Relaxed structures from a DFT study of an ordered monolayer of the alkyne C10H18 (R-C≡CH → RCC* + ½ H2, R = octyl) on bare Cu(100)

They can include metastable forms, forms that only their symmetry keeps from distorting, and reference structures, such as a clean host or a free molecule. Many lattices were held, and may come from another functional. Learned potentials proposed many of the starting structures, and made any amorphous part.

A slab (20 C, 24 Cu and 34 H atoms), relaxed in rev-vdW-DF2 with the first 12 atoms held:
78
Lattice="5.035 0 0 0 7.5525 0 0 0 36" pbc="T T F"
Cu 1.259 1.259 1
Cu 3.776 1.259 1
Cu 1.259 3.776 1
Cu 3.776 3.776 1
Cu 1.259 6.294 1
Cu 3.776 6.294 1
Cu 0 0 2.78
Cu 2.518 0 2.78
Cu 0 2.518 2.78
Cu 2.518 2.518 2.78
Cu 0 5.035 2.78
Cu 2.518 5.035 2.78
Cu 3.783 1.244 4.636
Cu 1.257 1.284 4.638
Cu 1.231 3.795 4.612
Cu 3.777 3.805 4.599
Cu 1.267 6.263 4.601
Cu 3.799 6.268 4.637
Cu 0.034 0.019 6.437
Cu 2.584 0.014 6.412
Cu 2.467 2.506 6.423
Cu 5.027 2.498 6.465
Cu 2.516 5.007 6.512
Cu 0.019 5.096 6.726
C 3.564 3.671 7.58
C 1.219 6.32 7.693
C 4.659 3.633 8.265
C 1.967 7.071 8.394
H 2.659 1.341 9.167
H 1.392 3.767 9.438
C 2.65 0.268 9.451
H 3.718 7.518 9.456
C 0.317 3.546 9.564
H 0.247 2.497 9.923
H 4.848 5.531 10.249
C 4.726 4.491 10.605
H 3.637 4.3 10.654
H 0.965 0.327 10.816
C 2.05 0.109 10.857
H 2.149 6.611 11.186
H 2.629 2.09 11.496
H 3.815 0.833 11.878
C 2.727 1.046 11.856
H 1.403 4.497 11.934
C 0.308 4.334 11.994
H 0.172 3.292 12.344
H 4.878 6.337 12.667
C 4.744 5.296 13.02
H 3.648 5.133 13.075
H 1.071 1.126 13.246
C 2.164 0.945 13.273
H 2.295 7.465 13.65
H 2.679 2.962 13.863
C 2.81 1.93 14.247
H 3.904 1.752 14.276
C 0.31 5.154 14.418
H 1.407 5.306 14.361
H 0.165 4.116 14.775
H 4.91 7.167 15.087
C 4.751 6.128 15.435
H 3.652 5.986 15.475
H 1.152 2.007 15.634
C 2.247 1.842 15.665
H 2.39 0.815 16.054
H 2.728 3.868 16.241
C 2.878 2.844 16.632
H 3.973 2.683 16.653
C 0.293 5.972 16.842
H 1.387 6.137 16.806
H 0.154 4.927 17.175
H 4.828 0.421 17.554
H 3.61 6.736 17.946
C 4.694 6.922 17.857
C 2.319 2.747 18.051
H 1.229 2.918 18.061
H 2.501 1.749 18.481
H 2.778 3.491 18.72
H 0.101 6.803 18.859

A slab (20 C, 24 Cu and 34 H atoms), relaxed in rev-vdW-DF2 with the first 12 atoms held:
78
Lattice="2.5175 7.5525 0 -5.035 0 0 0 0 36" pbc="T T F"
Cu -3.776 1.259 1
Cu -1.259 1.259 1
Cu -1.259 3.776 1
Cu 1.259 3.776 1
Cu -1.259 6.294 1
Cu 1.259 6.294 1
Cu -2.518 0 2.78
Cu 0 0 2.78
Cu -2.518 2.518 2.78
Cu 0 2.518 2.78
Cu -2.517 5.035 2.78
Cu 0 5.035 2.78
Cu -3.772 1.282 4.618
Cu -1.279 1.264 4.598
Cu -3.773 3.762 4.635
Cu -1.252 3.762 4.612
Cu -1.247 6.301 4.613
Cu 1.257 6.295 4.705
Cu -0.017 2.48 6.525
Cu 0.074 5.037 6.49
Cu -2.506 5.077 6.469
Cu 0.015 7.528 6.506
Cu 2.47 7.54 6.465
Cu -2.528 2.564 6.595
C -3.964 1.13 7.594
C -1.319 3.762 7.58
C -2.85 1.162 8.251
C -0.819 4.627 8.376
H -1.161 1.791 9.383
C -2.159 1.345 9.544
H 0.393 5.92 9.53
C -0.444 5.215 9.668
H -1.899 6.819 9.871
H -1.98 0.359 10.014
H -3.19 3.186 9.958
H -0.057 4.391 10.301
C -1.587 5.916 10.429
C -3.012 2.225 10.474
H -2.465 5.247 10.466
H -4.004 1.75 10.593
H -1.453 3.049 11.74
C -2.395 2.478 11.849
C -1.132 6.266 11.847
H -0.211 6.878 11.795
H 0.065 0.393 12.204
H -2.115 1.514 12.317
H -3.636 4.189 12.306
H -0.837 5.333 12.368
C -2.164 6.999 12.702
C -3.353 3.228 12.778
H 1.946 6.395 12.773
H 0.741 2.649 12.868
H -3.226 0.343 14.024
H -1.867 4.096 14.092
C -1.636 7.297 14.108
C -2.797 3.501 14.175
H -0.4 1.434 14.539
H -2.504 2.545 14.65
H 0.946 5.184 14.6
H -1.335 6.347 14.59
C -0.107 0.477 15.014
C 1.245 4.232 15.081
H 1.478 7.438 15.102
H 0.318 3.633 15.165
H -3.643 1.337 16.306
C -4.579 0.758 16.409
H -2.309 5.108 16.384
C -3.244 4.525 16.48
H -0.818 2.469 16.86
H 0.48 6.223 16.883
H -1.776 7.354 16.886
H -2.962 3.576 16.971
C -0.515 1.512 17.316
C 0.801 5.284 17.363
H -1.43 0.926 17.495
H -0.104 4.683 17.554
H -0.063 1.738 18.295
H 1.244 5.541 18.339

A slab (20 C, 24 Cu and 34 H atoms), relaxed in rev-vdW-DF2 with the first 12 atoms held:
78
Lattice="5.035 0 0 0 7.5525 0 0 0 36" pbc="T T F"
Cu 1.259 1.259 1
Cu 3.776 1.259 1
Cu 1.259 3.776 1
Cu 3.776 3.776 1
Cu 1.259 6.294 1
Cu 3.776 6.294 1
Cu 0 0 2.78
Cu 2.518 0 2.78
Cu 0 2.518 2.78
Cu 2.518 2.518 2.78
Cu 0 5.035 2.78
Cu 2.518 5.035 2.78
Cu 1.244 1.242 4.623
Cu 3.781 1.23 4.604
Cu 1.257 3.754 4.639
Cu 3.778 3.793 4.637
Cu 1.269 6.323 4.596
Cu 3.781 6.314 4.625
Cu 2.481 2.514 6.44
Cu 0.006 5.047 6.429
Cu 2.553 4.979 6.439
Cu 2.546 0.016 6.548
Cu 0.004 2.579 6.467
Cu 0.028 7.533 6.618
C 3.609 1.388 7.607
C 1.157 6.24 7.626
C 4.722 1.419 8.253
C 2.194 5.923 8.306
H 1.601 1.353 9.132
H 4.116 5.623 9.132
C 0.546 1.424 9.446
C 3.059 5.642 9.461
H 0.614 3.566 9.804
H 2.837 4.611 9.809
H 0.331 0.502 10.022
H 3.098 0.104 10.238
C 0.385 2.643 10.37
C 2.9 6.639 10.618
H 4.369 2.728 10.705
H 1.853 6.636 10.97
H 2.362 2.451 11.212
H 4.875 6.262 11.406
C 1.316 2.489 11.575
C 3.836 6.331 11.782
H 1.133 1.501 12.042
H 1.411 4.561 12.224
H 3.604 5.33 12.196
H 3.985 0.824 12.469
C 1.199 3.563 12.654
C 3.765 7.378 12.892
H 0.157 3.608 13.023
H 2.727 7.439 13.273
H 3.182 3.248 13.453
H 0.716 7.048 13.675
C 2.141 3.289 13.828
C 4.712 7.095 14.055
H 1.934 2.277 14.227
H 4.5 6.09 14.467
H 2.263 5.319 14.582
H 4.82 1.588 14.762
C 2.055 4.303 14.968
C 4.625 0.579 15.174
H 1.018 4.336 15.355
H 3.588 0.612 15.561
H 4.047 3.984 15.727
H 1.586 0.312 15.946
C 3.012 3.986 16.116
C 0.549 0.304 16.331
H 2.827 2.955 16.472
H 0.378 6.833 16.711
H 3.087 5.997 16.963
H 0.578 2.338 17.126
C 2.905 4.96 17.288
C 0.415 1.305 17.477
H 1.898 4.928 17.738
H 4.442 1.264 17.923
H 3.632 4.721 18.081
H 1.144 1.104 18.278

A slab (20 C, 28 Cu and 34 H atoms), relaxed in rev-vdW-DF2 with the first 14 atoms held:
82
Lattice="-7.5525 2.5175 0 -2.5175 -5.035 0 0 0 36" pbc="T T F"
Cu -3.776 -3.776 1
Cu -8.811 -1.259 1
Cu -6.294 -1.259 1
Cu -3.776 -1.259 1
Cu -1.259 -1.259 1
Cu -6.294 1.259 1
Cu -3.776 1.259 1
Cu -7.553 -2.517 2.78
Cu -5.035 -2.518 2.78
Cu -2.518 -2.518 2.78
Cu -7.553 0 2.78
Cu -5.035 0 2.78
Cu -2.518 0 2.78
Cu 0 0 2.78
Cu -1.267 -1.266 4.601
Cu -3.791 -1.244 4.582
Cu -6.263 1.248 4.592
Cu -6.29 -3.771 4.672
Cu -3.787 -3.81 4.656
Cu -6.302 -1.254 4.659
Cu -8.802 -1.238 4.659
Cu -2.494 -2.585 6.431
Cu -5.035 -2.522 6.471
Cu -7.536 -2.442 6.488
Cu -2.507 -0.002 6.475
Cu -0.031 -0.002 6.464
Cu -7.539 0.05 6.486
Cu -5.049 -0.053 6.638
C -3.844 -1.269 7.625
C -6.465 1.36 7.631
C -2.801 -1.604 8.284
C -5.35 1.466 8.267
H -5.918 -3.785 9.014
H -8.509 0.198 9.026
C -6.928 -3.557 9.4
C -1.906 -1.903 9.41
H -6.628 -1.409 9.516
H -1.222 0.133 9.653
H -2.374 -2.705 10.018
H -4.677 0.644 10.08
C -6.842 -2.247 10.206
C -1.593 -0.688 10.296
H -4.766 -2.513 10.708
H -7.813 -2.032 10.69
H -2.523 -0.329 10.773
H -7.158 1.208 10.858
C -5.726 -2.382 11.247
C -0.552 -1.029 11.36
H -5.427 -0.281 11.709
H -2.514 -4.014 11.782
H -5.879 -3.322 11.816
H -8.43 0.591 11.923
C -5.586 -1.235 12.246
C -2.821 -4.92 12.341
H -3.494 -1.621 12.642
H -6.53 -1.108 12.81
H -1.254 0.381 12.842
H -8.356 -2.955 12.893
C -4.429 -1.476 13.22
C -9.315 -2.724 13.395
H -4.601 -2.433 13.75
H -4.007 0.588 13.726
H -8.848 -0.664 13.862
H -7.085 1.385 13.931
C -4.215 -0.366 14.249
C -9.105 -1.596 14.404
H -2.148 -0.863 14.648
H -5.149 -0.2 14.819
H -2.508 -3.904 14.923
H -7.068 -2.105 14.918
C -3.074 -0.671 15.223
C -8.02 -1.892 15.439
H -5.092 -3.642 15.735
H -3.297 -1.613 15.756
H -7.543 0.185 15.918
H -8.278 -2.819 15.984
C -2.826 0.444 16.238
C -7.816 -0.75 16.436
H -1.995 0.194 16.917
H -3.721 0.627 16.856
H -8.739 -0.552 17.006
H -7.017 -0.98 17.158

A slab (20 C, 28 Cu and 34 H atoms), relaxed in rev-vdW-DF2 with the first 14 atoms held:
82
Lattice="-7.5525 2.5175 0 -2.5175 -5.035 0 0 0 36" pbc="T T F"
Cu -3.776 -3.776 1
Cu -8.811 -1.259 1
Cu -6.294 -1.259 1
Cu -3.776 -1.259 1
Cu -1.259 -1.259 1
Cu -6.294 1.259 1
Cu -3.776 1.259 1
Cu -7.553 -2.517 2.78
Cu -5.035 -2.518 2.78
Cu -2.518 -2.518 2.78
Cu -7.553 0 2.78
Cu -5.035 0 2.78
Cu -2.518 0 2.78
Cu 0 0 2.78
Cu -3.787 -3.785 4.599
Cu -8.784 -1.266 4.597
Cu -6.298 -1.243 4.648
Cu -3.791 1.263 4.579
Cu -3.775 -1.283 4.653
Cu -1.245 -1.237 4.675
Cu -6.302 1.266 4.67
Cu -5.045 -2.517 6.427
Cu -2.504 -4.992 6.5
Cu -2.561 -2.517 6.456
Cu -2.467 -0.054 6.479
Cu -5.042 -0.021 6.459
Cu -7.529 0.068 6.526
Cu -7.552 -2.561 6.631
C -6.321 -3.764 7.575
C -8.992 -1.146 7.601
C -7.882 -1.127 8.263
C -3.085 0.603 8.392
H -6.145 -1.757 9.284
C -7.099 -1.25 9.51
H -3.027 -4.106 9.645
H -6.157 0.701 9.588
H -2.182 -0.847 9.657
C -2.556 0.193 9.698
H -4.23 -2.855 9.966
C -3.957 -3.9 10.204
H -7.66 -1.922 10.191
C -6.774 0.059 10.246
H -3.394 0.208 10.423
H -7.702 0.62 10.463
H -5.17 -0.925 11.308
C -6.033 -0.27 11.545
C -3.74 -4.04 11.709
H -4.855 1.541 11.707
H -9.227 -0.873 11.793
H -2.854 -2.079 11.939
H -0.981 -0.057 11.958
H -4.691 -3.814 12.233
H -6.695 -0.878 12.193
C -2.645 -3.121 12.253
C -5.537 0.937 12.338
H -6.389 1.599 12.586
H -3.962 -0.132 13.369
C -4.812 0.534 13.623
C -2.529 -3.175 13.777
H -6.137 -2.703 13.813
H -8.021 -0.005 13.916
H -1.652 -1.213 14.033
H -2.326 -4.218 14.091
H -3.509 -2.911 14.221
H -5.493 -0.075 14.249
C -6.817 -3.316 14.439
C -1.452 -2.255 14.351
H -7.667 -2.654 14.699
H -2.714 0.656 15.45
C -6.087 -3.731 15.718
C -1.361 -2.309 15.877
H -4.909 -1.908 15.945
H -6.841 0.875 16.041
H -8.718 -0.834 16.192
H -0.486 -0.334 16.187
H -2.343 -2.041 16.309
H -4.242 0.681 16.336
C -7.835 1.131 16.445
C -5.595 -2.538 16.537
H -6.438 -1.9 16.853
H -5.059 -2.858 17.443
H -7.777 1.062 17.543

A slab (20 C, 28 Cu and 34 H atoms), relaxed in rev-vdW-DF2 with the first 14 atoms held:
82
Lattice="-7.5525 2.5175 0 -2.5175 -5.035 0 0 0 36" pbc="T T F"
Cu -3.776 -3.776 1
Cu -8.811 -1.259 1
Cu -6.294 -1.259 1
Cu -3.776 -1.259 1
Cu -1.259 -1.259 1
Cu -6.294 1.259 1
Cu -3.776 1.259 1
Cu -7.553 -2.517 2.78
Cu -5.035 -2.518 2.78
Cu -2.518 -2.518 2.78
Cu -7.553 0 2.78
Cu -5.035 0 2.78
Cu -2.518 0 2.78
Cu 0 0 2.78
Cu -6.281 -1.236 4.648
Cu -1.287 -1.242 4.59
Cu -3.76 1.248 4.589
Cu -6.279 1.264 4.594
Cu -3.792 -3.786 4.69
Cu -8.824 -1.276 4.656
Cu -3.774 -1.274 4.651
Cu -7.618 -2.463 6.449
Cu -7.49 0.003 6.431
Cu -5.01 0.003 6.444
Cu -2.519 -2.561 6.473
Cu -5.034 -2.505 6.484
Cu -0.026 -0.023 6.476
Cu -2.548 0.004 6.807
C -1.021 -1.332 7.588
C -3.809 1.24 7.625
C -6.843 -2.866 8.339
C -2.094 -1.459 8.301
H -3.226 -2.827 9.433
H -9.387 -2.271 9.422
H -7.206 -1.114 9.484
C -7.223 -2.214 9.6
C -2.7 -1.863 9.589
H -4.54 -0.715 9.578
C -8.611 -2.652 10.11
H -6.165 1.281 10.069
H -1.87 -2.064 10.294
C -3.683 -0.892 10.253
H -6.463 -2.477 10.364
H -3.195 0.091 10.405
H -4.574 -2.481 11.405
H -3.467 -4.632 11.462
C -8.852 -2.167 11.539
C -4.141 -1.476 11.588
H -8.726 -1.067 11.584
H -6.027 -0.414 11.725
C -0.152 -0.021 12.104
H -7.83 1.396 12.063
H -8.068 -2.584 12.2
H -3.255 -1.651 12.228
C -5.152 -0.637 12.364
H -4.702 0.342 12.622
H -6.047 -2.326 13.366
C -2.851 -4.578 13.546
H -2.743 -3.476 13.58
C -5.613 -1.343 13.639
H -2.5 0.477 13.574
H -7.514 -0.326 13.836
H -1.78 -1.039 14.141
H -9.579 -2.465 14.164
C -1.668 0.063 14.178
H -4.73 -1.569 14.266
C -6.632 -0.56 14.463
H -6.198 0.416 14.758
H -7.52 -2.283 15.412
C -1.808 0.535 15.626
H -4.234 -3.398 15.657
C -7.086 -1.311 15.715
H -3.987 0.502 15.707
H -1.449 -2.813 15.952
H -0.959 0.143 16.217
H -6.203 -1.554 16.335
H -3.216 -0.989 16.302
C -3.125 0.11 16.273
C -8.103 -0.531 16.547
H -7.677 0.423 16.899
H -3.209 0.479 17.307
H -8.428 -1.1 17.432

A slab (10 C, 16 Cu and 17 H atoms), relaxed in rev-vdW-DF2 with the first 8 atoms held:
43
Lattice="5.035 0 0 0 5.035 0 0 0 36" pbc="T T F"
Cu 1.259 1.259 1
Cu 3.776 1.259 1
Cu 1.259 3.776 1
Cu 3.776 3.776 1
Cu 0 0 2.78
Cu 2.518 0 2.78
Cu 0 2.518 2.78
Cu 2.518 2.518 2.78
Cu 1.259 1.264 4.575
Cu 3.776 1.262 4.624
Cu 1.259 3.77 4.595
Cu 3.777 3.78 4.705
Cu 2.539 2.535 6.48
Cu 5.005 2.53 6.479
Cu 0.005 5.029 6.476
Cu 2.526 5.033 6.476
C 1.265 1.104 7.575
C 1.263 2.239 8.196
H 3.145 4.03 9.031
H 0.629 3.984 9.206
C 1.239 3.084 9.408
C 2.628 3.543 9.881
H 0.733 2.521 10.217
H 3.238 2.662 10.156
H 1.887 0.341 10.732
H 4.392 0.506 10.723
C 2.514 4.52 11.049
C 3.857 0.007 11.556
H 1.97 4.041 11.887
H 4.497 4.191 11.86
H 3.083 1.836 12.415
H 0.572 1.986 12.486
C 3.706 0.977 12.729
C 5.031 1.488 13.291
H 3.139 0.479 13.54
H 0.614 0.63 13.616
H 4.248 3.321 14.132
H 1.749 3.46 14.254
C 4.857 2.458 14.461
C 1.15 2.952 15.029
H 4.273 1.963 15.258
H 1.754 2.112 15.41
H 1.003 3.663 15.857

A slab (10 C, 16 Cu and 17 H atoms), relaxed in rev-vdW-DF2 with the first 8 atoms held:
43
Lattice="2.5175 5.035 0 -5.035 0 0 0 0 36" pbc="T T F"
Cu -3.776 1.259 1
Cu -1.259 1.259 1
Cu -1.259 3.776 1
Cu 1.259 3.776 1
Cu -2.518 0 2.78
Cu 0 0 2.78
Cu -2.518 2.518 2.78
Cu 0 2.518 2.78
Cu -1.258 1.251 4.555
Cu -3.778 1.264 4.652
Cu 1.26 3.74 4.673
Cu -1.259 3.816 4.652
Cu -2.49 2.528 6.49
Cu -0.007 2.529 6.49
Cu -2.506 5.011 6.49
Cu -0.028 5.026 6.478
C -1.206 1.388 7.61
C -1.333 0.271 8.235
H 0.578 3.472 9.102
H -1.93 3.633 9.18
C 1.097 4.403 9.399
C -2.568 4.03 9.991
H 0.469 4.885 10.174
H -2.07 4.94 10.374
H -3.24 2.102 10.671
H -0.743 2.12 10.916
C -2.718 2.984 11.094
C -1.396 2.532 11.71
H 1.656 3.373 11.891
H -0.86 3.411 12.121
H -2.13 0.619 12.4
H -4.652 0.606 12.686
C -1.588 1.493 12.815
C -0.291 1.014 13.463
H -2.251 1.911 13.596
H 0.243 1.879 13.904
H 1.462 4.132 14.102
H -1.055 4.085 14.453
C 1.998 4.992 14.545
C -1.747 4.506 15.201
H -1.196 0.369 15.317
H -3.739 0.299 15.705
H -1.943 3.727 15.954

A slab (10 C, 16 Cu and 17 H atoms), relaxed in rev-vdW-DF2 with the first 8 atoms held:
43
Lattice="5.035 0 0 0 5.035 0 0 0 36" pbc="T T F"
Cu 1.259 1.259 1
Cu 3.776 1.259 1
Cu 1.259 3.776 1
Cu 3.776 3.776 1
Cu 0 0 2.78
Cu 2.518 0 2.78
Cu 0 2.518 2.78
Cu 2.518 2.518 2.78
Cu 1.262 1.264 4.577
Cu 3.77 1.26 4.615
Cu 1.259 3.769 4.608
Cu 3.779 3.778 4.705
Cu 2.55 2.538 6.494
Cu 5.032 2.52 6.467
Cu 2.505 5.026 6.458
Cu 5.018 5.027 6.483
C 1.131 1.121 7.573
C 1.779 1.931 8.336
H 2.913 4.382 9.195
H 4.142 3.125 9.254
C 2.14 2.417 9.681
C 3.232 3.491 9.767
H 1.215 2.791 10.161
H 2.441 1.534 10.278
H 4.313 0.823 10.853
H 0.516 4.615 10.884
C 3.542 3.86 11.218
C 4.618 4.937 11.386
H 2.612 4.196 11.718
H 3.851 2.951 11.769
H 1.881 0.972 12.584
H 0.645 2.223 12.571
C 4.904 0.219 12.857
C 0.943 1.286 13.078
H 3.965 0.538 13.349
H 0.166 4.324 13.376
H 3.251 2.36 14.287
H 1.997 3.608 14.278
C 1.228 1.582 14.553
C 2.297 2.658 14.748
H 1.543 0.652 15.06
H 0.293 1.895 15.052
H 2.488 2.857 15.814
